Relaxed structures from a DFT study of Al(NMe2)3 adsorbed on amorphous HfO2 with 6.7 OH per nm²

They can include metastable forms and reference structures, such as a clean host or a free molecule. Learned potentials proposed many of the starting structures, and made any amorphous part.

A slab (AlC6H32Hf28N3O63), relaxed in r2SCAN+rVV10 with the first 49 atoms held:
133
Lattice="11.0452 0 0 -0.3012 10.8186 0 0 0 37" pbc="T T F"
H 3.936 6.808 5
O 4.146 7.473 5.655
H 0.503 1.544 6.021
H 2.618 3.776 6.006
O 1.034 0.885 6.479
O 1.971 3.436 6.627
H 6.892 8.544 6.691
O 1.544 9.102 6.869
O 9.528 8.735 7.066
Hf 3.057 7.979 7.209
H 4.377 10.627 7.22
O 2.018 6.307 7.3
O 4.565 9.685 7.311
O 6.901 8.257 7.61
Hf -0.088 9.996 7.559
O 10.165 4.413 7.75
Hf 2.333 1.742 7.914
O 4.261 1.958 7.916
Hf 1.026 4.792 7.981
H 6.879 6.044 7.958
O 9.872 0.572 8.287
O 6.962 5.309 8.578
O 7.571 2.533 8.751
Hf 8.725 8.243 8.782
O 1.72 0.124 8.932
Hf 5.617 9.168 9.042
O 1.548 3.061 9.13
Hf 8.717 4.309 9.109
O 3.958 7.954 9.117
Hf 5.618 2.347 9.356
O 9.403 6.454 9.389
O 10.53 9.066 9.431
O 5.564 0.263 9.567
Hf 8.797 1.012 9.78
O 7.66 9.826 9.836
O 0.983 5.385 9.872
O 5.046 4.194 9.951
O 6.887 7.56 9.973
O 9.74 2.813 10.215
Hf 6.206 5.764 10.69
O 1.466 8.172 10.661
Hf 0.733 10.249 10.7
Hf -0.152 6.857 10.828
Hf 0.517 3.438 10.92
O 7.726 4.499 10.956
O 4.279 2.079 11.061
O 6.846 1.814 11.203
Hf 3.387 7.977 11.179
O 5.192 9.052 11.168
O 9.972 0.18 11.258
O 1.007 1.493 11.365
O 4.186 6.136 11.353
Hf 5.149 0.303 11.646
O 10.282 5.044 11.6
O 2.789 10.194 11.575
Hf 7.384 8.693 11.747
Hf 4.044 3.953 11.821
O 9.409 8.111 11.809
O 2.064 4.052 12.119
O 6.779 6.878 12.452
O 6.714 10.469 12.475
Hf 7.464 3.165 12.583
O 5.806 4.34 12.623
O 0.449 9.916 12.73
O 0.397 6.866 12.924
Hf 10.77 1.064 12.995
O -0.054 3.158 13.187
O 8.846 1.76 13.3
O 3.026 8.107 13.256
O 4.501 0.031 13.571
Hf 10.284 5.167 13.588
O 3.833 2.705 13.652
O 8.308 4.736 13.837
Hf 10.175 8.607 13.753
Hf 2.26 10.073 13.755
O 7.895 8.736 13.883
O 6.51 1.913 14.018
Hf 1.885 3.318 14.046
H 5.636 5.111 13.992
Hf 7.859 0.174 14.141
O 1.518 1.217 14.11
O 3.261 5.137 14.142
Hf 7.499 6.656 14.346
Hf 1.982 6.8 14.428
O 9.581 10.519 14.385
O 9.526 6.848 14.64
O 0.804 4.993 14.835
Hf 4.779 1.537 14.928
O 5.777 5.581 14.876
O 0.993 8.642 14.854
O 3.354 0.056 15.729
O 6.481 0.09 15.732
O 2.762 3.24 16.012
Hf 4.094 5.016 16.009
H 5.943 10.039 16.072
H 2.597 0.374 16.233
O 2.946 6.673 16.18
O 5.283 3.143 16.287
H 6.226 3.342 16.263
O 7.155 7.346 16.28
H 7.906 7.778 16.693
H 2.203 3.16 16.789
H 6.194 6.499 17.089
O 5.448 5.937 17.48
H 3.15 7.676 17.457
H 5.349 8.573 17.534
H 4.138 9.864 17.721
H 1.44 5.823 17.891
H 1.258 4.089 18.128
C 4.576 8.98 18.19
N 3.239 4.839 18.361
N 3.538 7.947 18.401
C 1.79 4.982 18.489
H 3.221 2.722 18.593
Al 4.398 6.246 18.835
H 2.026 9.363 18.829
H 4.754 3.497 18.975
C 3.672 3.614 19.049
H 5.027 9.244 19.148
C 2.458 8.457 19.259
H 1.673 7.707 19.353
H 1.476 5.11 19.536
H 7.095 6.123 19.844
H 3.392 3.622 20.111
H 2.853 8.687 20.25
N 5.106 6.299 20.478
C 6.513 6.158 20.768
H 6.729 5.235 21.331
H 3.235 6.366 21.434
H 6.896 6.995 21.373
C 4.301 6.307 21.676
H 4.444 5.395 22.279
H 4.534 7.161 22.333
